Relaxed structures: amorphous SiO2/HfO2 with an oxide layer of 50% Nd and 50% Sm

Each slab has the added oxide between SiO2 below and HfO2 above. Learned potentials melted, quenched and relaxed it. DFT then relaxed only its middle, for up to 12 steps.

A slab (Hf24Nd4O108Si24Sm4), relaxed in r2SCAN:
164
Lattice="10.5 0 0 0 10.5 0 0 0 29" pbc="T T F"
O 6.974 1.133 5.159
O 4.211 0.313 5.34
O 9.504 0.503 5.349
O 8.792 3.213 5.349
O 1.548 0.157 5.383
Si 8.408 1.641 5.748
O 10.424 8.464 5.877
Si 5.689 0.572 6.01
O 9.564 5.928 5.997
Si 0.152 10.073 6.043
Si 2.854 0.858 6.056
O 3.076 2.492 6.13
Si 8.686 4.574 6.294
O 7.142 5.053 6.276
O 6.045 9.573 6.504
Si 9.586 7.378 6.774
O 4.683 4.481 6.893
O 8.088 7.968 6.873
O 5.433 1.809 7.046
Si 4.251 2.934 7.192
Si 5.97 5.375 7.339
O 8.391 1.663 7.383
O 5.741 6.997 7.419
Si 6.633 8.383 7.417
O 2.651 0.529 7.666
O 0.504 2.255 7.721
O 0.215 10.229 7.678
O 9.149 4.119 7.788
Si 9.465 2.589 8.184
Si 1.196 0.878 8.3
O 10.138 7.206 8.308
O 3.826 2.789 8.732
O 6.43 4.784 8.775
O 2.125 5.327 8.94
O 6.766 9.087 8.859
Si 1.01 6.624 9.261
O 2.057 7.834 9.486
Si 2.678 3.867 9.585
O 9.415 2.279 9.771
O 1.114 0.848 9.899
O 1.22 3.347 9.999
O 6.892 2.679 10.124
Si 6.795 4.282 10.219
O 4.382 8.738 10.246
Si 5.871 9.345 10.204
O 5.637 0.433 10.418
Si 0.332 2.126 10.558
O 0.355 6.305 10.73
Si 2.913 8.278 10.835
O 8.123 4.811 10.977
O 3.304 3.75 11.118
O 5.566 4.827 11.115
Si 6.441 1.573 11.2
O 6.892 8.849 11.389
O 1.91 9.448 11.48
O 9.575 9.451 11.503
O 7.693 0.811 11.97
Si 4.667 3.869 12.024
O 3.148 7.189 11.974
O 0.268 2.141 12.133
Si 8.076 9.678 12.142
O 5.475 2.434 12.206
Si 0.351 6.386 12.341
Si 0.523 9.379 12.319
Si 8.18 5.014 12.582
O 9.277 6.188 12.853
O 0.589 7.864 13.013
O 1.17 5.311 13.198
Sm 2.039 3.039 13.349
O 6.805 5.507 13.267
O 8.597 3.804 13.519
O 4.197 4.262 13.504
O 0.321 10.336 13.586
O 8.043 9.366 13.721
O 3.206 1.282 13.992
Nd 9.34 1.645 14.101
Nd 3.461 7.171 14.267
O 5.374 8.518 14.527
O 7.054 1.847 14.703
Sm 7.096 7.19 14.678
O 2.63 9.199 14.841
O 0.5 3.08 14.907
Nd 6.292 3.883 14.976
Sm 10.238 5.133 15.142
Si 3.011 0.241 15.183
Sm 6.496 10.345 15.304
Nd 0.278 8.98 15.521
O 9.091 7.337 15.71
O 5.146 6.008 15.757
O 1.468 6.717 15.815
O 1.649 0.619 16.047
O 8.96 0.279 16.13
O 4.353 0.418 16.185
O 7.84 5.188 16.171
O 10.373 5.269 17.502
Hf 8.616 6.499 17.575
O 6.759 7.52 17.573
O 3.339 7.827 17.632
O 6.642 10.377 17.602
O 6.713 2.397 17.68
O 10.14 2.548 17.686
O 3.309 2.575 17.682
O 3.173 5.278 17.671
Hf 4.874 6.455 17.655
Hf 1.469 1.484 17.813
Hf 1.551 6.505 17.842
O 10.337 7.844 17.756
Hf 8.554 1.063 17.915
Hf 4.859 1.087 18.097
O 0.106 0.101 18.362
O 2.884 0.188 18.567
O 5.278 4.9 18.917
O 8.354 4.931 19.021
Hf 3.246 3.899 19.184
Hf 10.213 3.908 19.172
Hf 6.741 8.941 19.15
Hf 6.813 3.635 19.263
Hf 3.394 8.943 19.304
Hf 10.109 8.978 19.343
O 1.454 5.047 19.435
O 8.391 10.148 19.375
O 5.096 10.137 19.506
O 8.492 7.638 19.632
O 8.533 2.428 19.719
O 1.504 2.53 19.664
O 4.975 2.45 19.724
O 5.036 7.618 19.654
O 1.544 7.934 19.661
O 3.258 3.603 21.364
O 6.769 3.601 21.366
O 10.266 3.603 21.367
O 3.262 8.85 21.359
O 6.77 8.85 21.36
O 10.264 8.851 21.36
O 3.26 1.074 21.558
O 6.766 1.073 21.556
O 10.262 1.074 21.561
O 3.264 6.323 21.559
O 6.762 6.321 21.555
O 10.261 6.322 21.559
Hf 5.013 2.187 21.843
Hf 8.514 2.191 21.848
Hf 1.512 7.437 21.841
Hf 5.014 7.437 21.844
Hf 8.513 7.439 21.841
Hf 1.512 2.19 21.85
Hf 6.762 4.853 22.95
Hf 3.261 10.098 22.945
Hf 6.765 10.102 22.945
Hf 10.262 10.099 22.947
Hf 3.261 4.851 22.95
Hf 10.262 4.852 22.952
O 1.514 3.555 23.326
O 5.01 3.556 23.314
O 8.518 3.557 23.325
O 1.515 8.802 23.316
O 5.014 8.805 23.314
O 8.516 8.805 23.317
O 1.511 0.745 23.376
O 5.013 0.746 23.368
O 8.512 0.748 23.375
O 1.511 5.998 23.373
O 5.014 5.999 23.376
O 8.509 6 23.373

A slab (Hf24Nd4O108Si24Sm4), relaxed in r2SCAN:
164
Lattice="10.5 0 0 0 10.5 0 0 0 29" pbc="T T F"
O 3.003 5.303 5.135
O 2.218 7.992 5.168
O 0.328 6.162 5.368
O 0.389 10.054 5.405
O 3.007 0.001 5.698
O 3.948 2.685 5.688
Si 1.937 6.441 5.673
O 8.006 0.011 5.826
O 5.602 4.932 5.915
O 9.13 8.247 5.894
Si 1.809 9.397 5.93
Si 4.059 4.326 5.981
O 8.254 5.712 6.132
Si 9.542 6.713 6.246
Si 9.46 9.825 6.189
Si 3.913 1.186 6.407
O 5.473 0.71 6.563
Si 6.841 5.403 6.912
Si 6.946 0.243 7.069
O 2.064 6.485 7.298
O 3.537 4.511 7.461
O 1.465 8.93 7.493
O 6.519 6.773 7.735
O 9.767 10.467 7.679
O 10.076 6.903 7.772
O 3.166 1.264 7.853
O 6.835 9.361 7.939
O 7.665 1.368 8.02
O 7.048 4.171 7.967
Si 1.074 7.456 8.133
Si 9.141 1.09 8.695
O 5.401 2.416 8.676
Si 6.793 7.977 8.794
O 10.055 2.446 8.931
Si 3.011 4.415 9.016
O 1.393 4.33 9.139
Si 4.039 1.723 9.154
Si 6.551 3.39 9.319
O 5.362 8.4 9.577
O 1.315 7.528 9.691
O 3.324 3.002 9.836
Si 0.335 3.388 9.948
O 3.659 5.634 9.907
O 7.817 7.582 9.962
O 4.362 0.414 10.06
O 6.011 4.665 10.189
O 9.268 0.506 10.254
O 1.236 10.165 10.332
O 7.339 2.528 10.409
Si 4.613 9.384 10.623
O 9.896 4.464 10.678
Si 1.625 8.668 10.786
O 0.811 2.242 11.035
Si 4.89 5.474 10.994
Si 0.216 0.695 11.108
O 3.219 8.675 11.102
Si 7.461 7.255 11.542
O 5.828 6.776 11.616
Sm 6.858 0.935 11.991
O 8.196 5.893 12.05
O 0.742 8.155 12.048
O 5.415 9.61 12.003
Si 9.453 4.848 12.177
O 4.404 4.73 12.315
O 8.025 8.462 12.424
O 0.096 0.24 12.61
O 0.265 5.595 12.857
O 8.847 3.64 13.013
Si 1.048 7.017 13.198
O 2.61 6.7 13.277
O 8.207 0.511 13.593
O 5.812 2.049 13.605
Nd 6.451 4.52 13.613
Hf 9.38 9.438 13.731
Nd 4.537 8.093 13.766
Nd 2.568 4.21 13.912
O 3.238 1.737 14.345
O 6.142 6.607 14.505
O 0.377 7.765 14.472
Si 4.723 2.202 14.827
Sm 9.218 2.198 14.84
O 4.595 3.827 14.981
O 0.779 3.15 15.072
O 10.265 0.113 15.322
O 8.462 8.647 15.332
O 7.567 3.652 15.364
O 2.862 8.826 15.543
O 1.87 5.569 15.62
O 5.536 8.955 15.621
Sm 1.912 0.771 15.915
Hf 6.991 7.488 16.154
O 4.997 1.447 16.272
Hf 1.397 7.434 16.335
O 7.862 0.927 16.766
Si 7.872 4.133 16.868
Hf 0.955 4.235 16.922
O 7.791 5.735 16.909
Hf 9.164 9.888 16.993
O 9.356 3.409 17.177
Hf 4.229 8.971 17.179
O 1.692 2.402 17.392
O 0.068 6.158 17.404
O 0.431 8.859 17.386
O 6.7 3.357 17.732
O 5.603 7.395 17.665
Hf 6.237 1.256 17.833
O 2.881 7.555 17.823
O 7.891 8.604 17.825
O 2.936 10.417 17.902
O 2.671 4.783 18.021
O 10.027 0.569 18.413
O 5.662 9.92 18.518
Sm 3.036 2.835 19.138
O 0.455 4.186 19.119
Hf 9.832 2.478 19.249
Hf 9.86 5.907 19.281
Hf 3.175 6.19 19.302
Hf 6.532 8.182 19.324
Nd 1.265 9.794 19.338
O 5.199 2.087 19.505
O 8.383 4.5 19.497
Hf 6.439 3.872 19.692
O 4.651 4.727 19.687
O 8.015 1.915 19.879
O 1.228 6.82 19.909
O 8.208 7.101 19.916
O 1.188 1.653 19.986
O 4.752 7.327 19.972
O 2.975 8.405 21.542
O 6.478 8.408 21.541
O 9.982 8.405 21.54
O 2.975 3.157 21.559
O 6.472 3.158 21.555
O 9.973 3.159 21.556
O 2.976 0.63 21.746
O 9.978 0.632 21.744
O 2.978 5.875 21.742
O 6.476 5.878 21.734
O 9.977 5.878 21.74
O 6.475 0.632 21.75
Hf 1.226 1.746 22.038
Hf 4.726 1.747 22.042
Hf 8.227 1.747 22.039
Hf 1.228 6.993 22.022
Hf 4.727 6.994 22.021
Hf 8.227 6.996 22.02
Hf 2.977 4.41 23.14
Hf 6.476 4.414 23.135
Hf 9.975 4.411 23.138
Hf 2.976 9.654 23.13
Hf 6.477 9.656 23.131
Hf 9.978 9.654 23.128
O 1.222 3.112 23.512
O 4.728 3.115 23.516
O 8.224 3.117 23.511
O 1.226 8.357 23.498
O 4.73 8.362 23.493
O 8.229 8.363 23.493
O 1.226 0.299 23.559
O 4.723 0.303 23.565
O 8.229 0.303 23.56
O 1.227 5.555 23.556
O 4.728 5.559 23.556
O 8.223 5.561 23.554

A slab (Hf24Nd4O108Si24Sm4), relaxed in r2SCAN:
164
Lattice="10.5 0 0 0 10.5 0 0 0 29" pbc="T T F"
O 7.656 1.917 5.125
O 2.867 2.865 5.09
O 5.545 3.432 5.057
O 0.218 3.483 5.052
O 0.972 0.906 5.188
O 0.403 8.743 5.245
O 8.999 10.304 5.245
O 10.279 6.094 5.362
O 8.203 4.44 5.461
Si 1.363 2.436 5.579
Si 7.058 3.302 5.673
Si 9.795 4.607 5.812
O 2.228 7.192 5.775
Si 0.024 10.211 5.767
Si 4.264 2.882 5.936
Si 7.805 0.562 5.99
Si 0.621 7.326 5.985
O 6.435 10.212 5.986
O 4.045 9.175 6.235
O 4.459 1.349 6.465
Si 3.308 7.849 6.784
Si 5.028 10.358 6.768
O 4.31 6.599 7.074
O 1.403 2.57 7.2
O 6.815 3.069 7.244
O 4.238 3.925 7.193
O 10.083 4.404 7.424
O 0.079 10.281 7.404
O 8.265 0.832 7.535
O 2.075 5.135 7.605
O 0.199 7.421 7.57
Si 3.682 5.298 7.827
Si 1.043 3.939 8
O 2.537 8.238 8.172
O 5.268 10.115 8.347
Si 9.358 0.05 8.456
Si 6.471 3.193 8.793
Si 1.151 7.779 8.842
O 8.593 9.171 8.894
O 5.065 2.473 9.215
O 6.451 4.715 9.307
O 3.977 5.596 9.407
O 1.228 3.648 9.561
O 9.884 0.888 9.73
O 7.599 2.41 9.659
O 7.798 6.756 9.842
O 1.771 6.689 9.879
O 0.506 8.826 9.886
Si 5.076 9.576 9.888
O 4.14 8.259 10.108
Si 7.904 8.35 10.119
Si 3.393 6.826 10.308
O 6.525 9.13 10.443
Si 7.018 5.521 10.622
O 4.501 0.37 10.734
Si 4.689 1.999 10.712
Si 1.741 3.322 11.058
O 3.289 2.741 11.175
Si 10.082 1.128 11.33
Si 7.56 2.715 11.253
O 7.903 4.307 11.419
O 8.876 8.426 11.42
Si 10.46 8.732 11.426
O 0.779 2.163 11.609
O 5.978 2.382 11.69
O 6.106 6.112 11.76
O 8.684 1.751 11.929
O 3.226 6.553 11.89
O 1.47 4.647 11.969
O 0.054 10.236 12.027
O 0.719 7.537 12.238
Si 1.741 6.203 12.45
O 2.641 9.342 13.791
O 1.65 6.157 14.045
Nd 6.751 6.226 14.041
Nd 3.4 0.988 14.392
O 6.91 8.472 14.528
O 1.42 1.811 14.745
Hf 1.451 8.214 14.714
O 3.811 3.218 15.221
Sm 1.72 4.038 15.179
O 9.093 6.635 15.249
O 10.343 9.277 15.297
O 5.029 6.154 15.392
O 10.017 3.543 15.732
O 7.261 4.487 15.685
Hf 8.405 8.627 15.796
Sm 4.884 8.361 16.112
O 2.6 7.755 16.162
O 3.95 10.47 16.207
Nd 10.263 1.258 16.253
Hf 8.969 5.035 16.386
O 8.137 10.468 16.564
Nd 5.199 4.167 16.656
O 7.115 7.634 17.026
O 1.593 4.88 17.267
O 1.414 1.954 17.834
Sm 2.908 0.151 18.279
O 3.996 2.324 18.326
O 8.949 5.634 18.319
Sm 2.379 7.005 18.314
O 4.205 8.569 18.278
O 9.298 1.691 18.359
O 3.909 5.165 18.363
O 1.371 9.028 18.405
O 9.215 8.836 18.458
Hf 7.974 0.173 18.624
Hf 2.381 3.562 18.601
O 6.361 1.193 18.803
Hf 7.796 7.396 18.918
O 6.844 9.152 19.507
O 6.095 3.813 19.642
O 6.106 6.792 19.762
O 0.904 3.753 19.912
O 0.777 6.929 19.899
Hf 5.125 2.095 19.984
Hf 0.124 9.001 19.953
Hf 10.326 1.901 20.064
Hf 4.889 5.275 20.128
Hf 10.017 5.302 20.115
Hf 5.007 8.67 20.086
O 1.079 0.327 20.183
O 4.117 0.073 20.331
O 9.007 0.156 20.476
O 3.575 3.605 20.54
O 3.665 7.09 20.529
O 8.999 3.576 20.606
O 8.835 7.006 20.605
O 4.881 1.846 22.188
O 10.132 1.847 22.19
O 4.883 5.348 22.191
O 10.133 5.347 22.191
O 4.883 8.846 22.191
O 10.133 8.846 22.19
O 2.354 1.845 22.385
O 7.605 1.844 22.384
O 2.354 5.343 22.385
O 7.605 5.343 22.386
O 2.355 8.842 22.386
O 7.604 8.844 22.386
Hf 3.468 0.094 22.673
Hf 8.718 0.094 22.673
Hf 3.468 3.593 22.673
Hf 8.72 3.593 22.674
Hf 3.469 7.093 22.675
Hf 8.719 7.095 22.674
Hf 0.882 1.842 23.774
Hf 6.132 1.842 23.774
Hf 0.882 5.342 23.776
Hf 6.133 5.342 23.775
Hf 0.883 8.841 23.775
Hf 6.133 8.842 23.774
O 4.836 0.097 24.146
O 10.087 0.096 24.147
O 4.837 3.596 24.146
O 10.086 3.596 24.148
O 4.836 7.096 24.149
O 10.086 7.098 24.15
O 2.028 0.092 24.196
O 7.278 0.092 24.196
O 2.028 3.592 24.199
O 7.278 3.592 24.198
O 2.027 7.09 24.198
O 7.277 7.091 24.198

A slab (Hf24Nd4O108Si24Sm4), relaxed in r2SCAN:
164
Lattice="10.5 0 0 0 10.5 0 0 0 29" pbc="T T F"
O 1.528 5.65 5.115
O 10.086 7.745 5.214
O 2.357 2.89 5.316
O 7.409 8.107 5.303
O 4.692 8.739 5.256
O 2.846 0.21 5.364
O 0.362 1.265 5.39
O 3.949 4.829 5.74
O 2.122 8.178 5.735
Si 0.961 7.053 5.796
O 8.904 10.155 5.784
Si 1.901 1.433 5.878
Si 2.369 4.428 5.87
Si 8.849 8.543 5.936
O 8.444 2.309 6.016
O 6.804 4.389 6.029
Si 3.306 9.261 5.962
Si 5.981 8.136 6.066
Si 9.491 1.085 6.236
Si 5.364 5.053 6.51
O 5.612 6.641 6.549
Si 8.04 3.655 6.839
O 9.398 4.539 7.091
O 1.598 4.3 7.325
O 0.579 6.617 7.314
O 6.166 9.104 7.374
O 1.927 1.31 7.511
O 8.875 8.168 7.51
O 3.611 9.394 7.562
O 9.86 1.13 7.823
Si 0.256 5.11 7.829
O 5.057 4.369 7.941
O 7.438 3.297 8.316
Si 4.966 9.235 8.453
Si 0.757 1.27 8.627
Si 6.157 3.916 9.065
O 4.853 7.791 9.132
Si 8.954 8.381 9.141
O 5.076 0.066 9.382
O 0.717 2.603 9.538
O 0.137 5.174 9.455
O 0.011 8.119 9.626
O 8.526 9.915 9.593
O 0.953 0.129 9.776
O 3.152 1.904 9.945
O 5.514 2.715 9.975
O 6.601 5.066 10.037
O 7.918 7.513 10.075
Si 4.649 1.377 10.23
O 2.774 8.304 10.474
Si 1.906 2.608 10.649
Si 4.258 7.568 10.618
Si 1.194 8.074 10.751
Si 0.644 5.078 11
O 2.017 4.141 11.098
Si 8.282 10.422 11.111
O 3.997 6.119 11.166
Si 0.643 0.246 11.393
O 7.158 1.034 11.355
O 5.556 8.246 11.435
O 0.996 6.622 11.497
Si 7.15 7.793 11.534
O 9.607 0.708 11.633
O 4.68 1.051 11.826
O 1.44 1.605 11.896
O 0.876 9.224 11.878
Sm 5.646 4.991 11.969
O 7.998 9.125 12.069
O 10.229 4.548 12.208
Si 6.109 1.224 12.597
O 7.176 6.569 12.583
O 6.198 2.823 13.056
O 6.381 0.276 13.821
Nd 10.166 2.611 13.787
Nd 0.177 6.333 13.959
O 0.121 0.08 14.068
O 5.061 4.853 14.239
Si 5.651 3.386 14.561
O 8.929 7.761 14.638
O 2.223 6.148 14.857
Hf 8.93 9.736 14.933
O 1.547 2.228 14.979
O 8.694 1.429 15.129
O 4.561 2.376 15.141
O 10.143 4.527 15.137
Nd 6.907 6.5 15.358
O 5.226 7.895 15.449
O 6.946 3.684 15.475
O 2.835 9.688 15.632
Sm 5.068 10.226 15.599
Hf 1.311 0.386 15.693
Nd 2.845 4.081 15.704
O 7.334 9.685 16.201
O 10.25 9.691 16.429
Sm 3.241 7.446 16.451
Hf 7.57 2.101 16.605
O 4.341 5.351 17.164
O 5.889 1.28 17.402
O 8.056 6.242 17.418
Sm 10.11 4.833 17.484
O 1.242 6.465 17.478
O 1.599 3.619 17.558
O 1.209 0.948 17.749
O 8.451 3.34 17.769
O 4.95 9.483 17.809
O 8.453 0.814 18.098
Hf 7.047 9.751 18.213
Hf 10.342 9.954 18.482
O 8.758 8.701 18.721
O 3.569 7.374 18.876
Hf 1.631 2.428 19.079
O 3.72 3.15 19.096
Hf 4.519 5.157 19.084
O 1.231 8.805 19.136
Hf 5.101 1.703 19.34
Hf 7.995 6.838 19.298
Hf 1.429 6.879 19.374
O 6.4 8.149 19.378
O 10.383 3.287 19.499
Hf 8.645 2.275 19.559
O 6.649 2.821 19.649
Hf 4.531 8.916 19.639
O 9.973 6.087 19.693
O 6.328 0.141 19.945
O 3.466 0.292 19.867
O 6.397 5.606 19.86
O 10.036 0.684 20.007
O 2.773 5.396 20.001
O 1.28 1.737 21.569
O 4.781 1.735 21.571
O 8.283 1.738 21.57
O 1.283 6.985 21.569
O 4.782 6.985 21.566
O 8.281 6.987 21.568
O 1.285 4.459 21.765
O 4.783 4.459 21.766
O 8.283 4.46 21.764
O 1.288 9.71 21.767
O 4.784 9.709 21.766
O 8.283 9.711 21.765
Hf 3.036 0.324 22.056
Hf 6.534 0.324 22.055
Hf 10.035 0.324 22.053
Hf 3.034 5.574 22.053
Hf 6.534 5.574 22.052
Hf 10.034 5.574 22.051
Hf 1.284 2.987 23.154
Hf 4.784 2.988 23.155
Hf 8.284 2.988 23.154
Hf 1.285 8.237 23.153
Hf 4.783 8.236 23.153
Hf 8.283 8.238 23.153
O 3.032 1.696 23.525
O 6.533 1.695 23.525
O 10.034 1.692 23.526
O 3.036 6.945 23.523
O 6.532 6.944 23.523
O 10.032 6.942 23.523
O 3.034 4.137 23.583
O 6.534 4.136 23.58
O 10.034 4.133 23.576
O 3.034 9.386 23.585
O 6.533 9.385 23.581
O 10.034 9.382 23.576

A slab (Hf24Nd4O108Si24Sm4), relaxed in r2SCAN:
164
Lattice="10.5 0 0 0 10.5 0 0 0 30" pbc="T T F"
O 2.196 9.582 5.458
O 3.457 1.497 5.598
O 4.907 9.695 5.617
O 2.229 6.995 5.743
O 3.56 4.339 5.841
O 10.252 8.343 5.974
Si 3.481 10.419 6.029
Si 1.383 8.343 6.177
O 7.583 8.795 6.229
Si 3.714 2.834 6.528
Si 2.72 5.62 6.507
O 10.402 2.577 6.738
Si 6.082 9.27 6.693
O 9.355 0.16 6.814
O 1.267 4.969 6.828
Si 9.071 9.065 6.885
O 5.261 2.635 7.048
O 6.335 0.138 7.509
Si 0.986 3.529 7.502
Si 9.438 1.567 7.594
O 2.467 2.821 7.624
O 5.471 8.047 7.557
O 7.912 2.169 7.747
O 3.37 10.364 7.669
O 3.667 6.087 7.754
O 1.453 8.596 7.783
Si 6.341 1.71 7.864
O 9.073 8.654 8.473
Si 4.519 7.212 8.566
Si 2.511 9.425 8.687
O 0.241 3.894 8.875
O 10.253 1.353 8.988
O 9.43 6.233 9.214
O 3.45 8.221 9.277
O 5.95 1.839 9.447
Si 9.116 7.716 9.748
O 5.385 6.616 9.799
O 1.84 10.365 9.792
Si 10.435 5.105 9.905
Si 0.624 0.828 10.22
O 1.186 5.954 10.508
O 7.71 7.716 10.561
O 10.329 8.174 10.658
Si 6.172 1.534 11.024
O 1.146 2.153 11.01
Si 6.318 7.1 11.048
O 10.103 0.085 11.19
O 9.909 4.249 11.222
O 7.618 0.828 11.272
O 5.036 0.423 11.493
Si 0.775 7.216 11.56
O 6.164 2.963 11.821
O 5.54 8.265 11.925
Si 0.228 3.061 12.008
O 6.484 5.748 11.952
O 2.082 7.936 12.046
Si 8.954 0.636 12.167
O 9.483 2.17 12.624
Si 5.978 4.319 12.726
O 10.373 6.62 12.74
Si 5.175 9.761 12.662
O 4.381 4.502 12.96
Sm 3.634 6.769 12.981
O 1.111 3.425 13.287
O 6.334 10.442 13.585
O 9.046 10.393 13.554
O 3.983 9.349 13.662
O 6.925 4.325 14.048
Nd 8.993 5.705 14.095
Nd 3.008 3.397 14.524
O 5.038 6.798 14.565
O 4.846 1.889 14.804
O 2.548 5.7 14.813
Si 6.135 0.919 14.89
Sm 9.843 1.449 14.948
O 7.482 1.784 15.193
O 7.564 7.355 15.162
O 9.242 3.71 15.448
Si 6.122 6.717 15.672
O 0.097 5.867 15.785
Si 1.647 6.355 15.983
Sm 3.739 9.46 15.976
O 1.566 0.129 16.092
O 1.804 7.978 16.078
O 6.07 10.318 16.105
O 1.276 2.867 16.238
Hf 7.287 3.556 16.217
O 9.171 10.185 16.26
O 6.348 5.359 16.528
Hf 7.619 8.959 16.557
O 5.682 7.874 16.763
Hf 0.324 9.238 17.036
Hf 10.454 4.248 17.162
O 9.226 7.808 17.16
O 3.78 0.789 17.328
O 1.91 5.717 17.469
Hf 1.883 1.533 17.752
O 6.272 2.679 17.805
O 8.565 3.812 17.766
O 0.381 0.284 18.302
O 7.416 8.758 18.609
Hf 4.851 1.716 18.72
O 0.595 2.991 18.704
O 3.314 2.994 18.66
O 3.6 8.354 18.654
O 0.588 8.115 18.782
Sm 5.655 7.071 18.889
O 10.183 5.499 19.032
Hf 9.118 7.25 19.104
Hf 2.192 6.92 19.236
O 4.055 5.706 19.397
O 7.543 6.023 19.484
O 2.618 0.522 19.738
Nd 7.404 3.771 19.809
O 5.483 0.185 19.872
O 8.505 0.625 20.184
Hf 0.355 4.104 20.39
Hf 3.517 4.086 20.374
Hf 3.723 9.511 20.354
Hf 7.262 9.718 20.423
Nd 0.207 0.374 20.546
O 5.277 3.007 20.589
O 1.884 5.447 20.574
O 5.506 8.302 20.84
O 8.905 8.342 20.802
O 9.211 3.085 20.926
O 2.209 8.232 20.884
O 1.902 2.886 20.972
O 0.246 4.253 22.531
O 3.745 4.252 22.532
O 7.247 4.254 22.531
O 0.246 9.501 22.513
O 3.742 9.5 22.512
O 7.245 9.501 22.515
O 0.247 1.73 22.722
O 3.75 1.727 22.721
O 7.249 1.73 22.723
O 0.246 6.975 22.714
O 3.747 6.975 22.715
O 7.247 6.975 22.714
Hf 1.999 2.844 23.017
Hf 5.498 2.844 23.018
Hf 8.998 2.845 23.017
Hf 1.997 8.092 22.997
Hf 5.497 8.092 22.997
Hf 8.997 8.091 22.997
Hf 0.248 0.255 24.1
Hf 3.748 0.254 24.1
Hf 7.249 0.255 24.102
Hf 0.247 5.511 24.11
Hf 3.746 5.512 24.111
Hf 7.246 5.512 24.112
O 1.998 1.405 24.537
O 5.5 1.404 24.539
O 8.998 1.404 24.539
O 1.995 4.22 24.486
O 5.497 4.22 24.486
O 8.995 4.22 24.486
O 1.996 6.661 24.53
O 5.497 6.662 24.532
O 8.996 6.661 24.532
O 1.998 9.467 24.465
O 5.496 9.466 24.464
O 9 9.464 24.465

A slab (Hf24Nd4O108Si24Sm4), relaxed in r2SCAN:
164
Lattice="10.5 0 0 0 10.5 0 0 0 29" pbc="T T F"
O 2.8 1.732 5.153
O 3.78 4.45 5.246
O 2.109 9.531 5.385
O 5.702 6.305 5.501
O 2.849 6.98 5.578
Si 3.501 2.99 5.935
Si 4.111 5.93 5.897
O 8.087 7.658 5.971
Si 2.239 0.499 6.083
Si 1.842 8.138 6.227
O 0.204 7.961 6.283
O 4.866 2.257 6.425
O 8.111 5.045 6.374
Si 7.133 6.383 6.373
O 0.777 1.049 6.51
O 9.102 10.183 6.489
Si 9.228 8.556 6.741
O 8.94 2.442 6.798
Si 9.775 1.052 7.098
O 2.535 3.349 7.2
O 3.264 0.193 7.365
Si 8.142 3.76 7.399
O 4.159 5.885 7.521
O 6.579 3.515 7.677
O 2.259 8.384 7.796
Si 5.511 2.351 7.899
O 6.653 6.576 7.915
O 4.837 8.443 7.929
O 8.918 8.432 8.331
Si 3.508 9.333 8.259
Si 5.133 6.892 8.364
O 6.283 1.079 8.545
O 9.939 0.973 8.717
Si 2.794 3.078 8.769
O 8.663 4.085 8.91
O 4.367 2.756 8.968
O 1.953 1.766 9.169
O 2.302 4.256 9.742
Si 0.515 1.49 9.79
O 3.68 9.766 9.823
O 4.68 6.674 9.886
Si 8.409 8.534 9.871
Si 6.926 0.847 10.001
O 7.504 9.886 9.986
O 10.38 2.829 10.359
Si 8.868 3.396 10.373
O 7.82 2.113 10.52
O 7.72 7.266 10.501
O 9.664 8.926 10.799
O 6.099 4.594 10.867
O 0.739 0.486 11.022
O 5.613 0.888 10.962
Si 5.045 5.745 11.146
Si 4.26 10.407 11.207
Si 2.151 4.641 11.306
O 1.36 6.027 11.413
O 8.987 4.317 11.708
Si 0.233 9.605 11.721
O 3.718 4.896 11.773
O 1.451 8.545 11.797
O 3.298 0.969 11.899
Nd 5.182 2.875 12.252
O 1.474 3.599 12.334
O 4.915 9.343 12.257
Nd 7.765 6.116 12.443
O 5.483 6.622 12.416
Si 1.102 7.155 12.553
O 10.106 6.908 13.125
O 10.465 10.092 13.223
Sm 1.511 1.414 13.315
O 7.482 9.834 13.394
O 6.571 3.936 13.493
Hf 10.232 4.131 13.569
Si 5.904 9.665 13.576
O 9.969 2.29 13.82
O 2.022 7.104 13.868
O 5.402 0.731 14.007
O 3.442 2.495 14.08
Sm 4.17 6.904 14.213
O 8.85 5.151 14.624
O 5.542 8.554 14.652
Si 4.118 1.22 14.857
O 1.17 4.68 15.002
O 3.065 10.448 14.956
Nd 8.999 10.422 14.973
O 4.361 4.928 15.233
Sm 0.053 6.878 15.512
Nd 6.958 4.007 15.584
O 0.872 9.143 15.833
O 1.458 2.075 15.854
Hf 2.81 3.867 15.867
O 8.095 1.931 16.009
O 8.684 8.178 16.064
O 4.474 1.941 16.215
Si 2.4 9.487 16.167
O 3.301 8.145 16.464
O 6.318 5.893 17.274
O 3.005 5.41 17.442
O 2.508 0 17.518
O 9.604 6.037 17.498
Hf 7.922 7.269 17.638
O 9.778 0.665 17.731
Hf 1.068 1.77 17.73
O 6.26 2.992 17.717
O 6.111 8.267 17.833
O 6.256 0.493 17.866
O 2.856 2.847 17.905
Hf 4.463 7.044 17.85
Hf 7.924 1.767 17.957
Hf 4.647 1.91 18.248
O 0.651 3.523 18.592
O 8.479 3.464 18.873
O 8.229 8.74 19.016
Hf 2.742 4.528 19.248
Sm 6.38 4.595 19.226
Hf 9.842 4.974 19.196
O 4.168 8.517 19.237
O 0.883 8.69 19.185
Hf 6.229 9.66 19.278
Hf 2.57 9.661 19.42
Hf 9.822 9.9 19.369
O 4.461 3.357 19.623
O 4.391 5.969 19.606
O 1.091 0.755 19.738
O 8.098 6.096 19.715
O 4.462 0.518 19.751
O 7.977 0.633 19.794
O 1.124 5.787 19.825
O 2.768 4.782 21.428
O 6.268 4.781 21.43
O 9.767 4.783 21.431
O 2.768 10.03 21.428
O 6.267 10.031 21.429
O 9.766 10.032 21.428
O 2.768 2.058 21.624
O 6.268 2.059 21.626
O 9.767 2.059 21.625
O 2.768 7.309 21.626
O 6.269 7.308 21.625
O 9.769 7.31 21.622
Hf 1.017 0.946 21.91
Hf 4.518 0.945 21.913
Hf 8.017 0.947 21.913
Hf 1.017 6.196 21.913
Hf 4.518 6.196 21.913
Hf 8.018 6.196 21.913
Hf 2.768 3.532 23.012
Hf 6.268 3.533 23.014
Hf 9.768 3.532 23.014
Hf 2.768 8.782 23.013
Hf 6.269 8.781 23.013
Hf 9.768 8.781 23.011
O 1.017 2.385 23.436
O 4.518 2.386 23.437
O 8.018 2.387 23.438
O 1.021 4.826 23.386
O 4.514 4.827 23.386
O 8.014 4.828 23.388
O 1.017 7.636 23.438
O 4.519 7.636 23.438
O 8.02 7.635 23.438
O 1.016 10.076 23.384
O 4.517 10.076 23.386
O 8.016 10.076 23.386
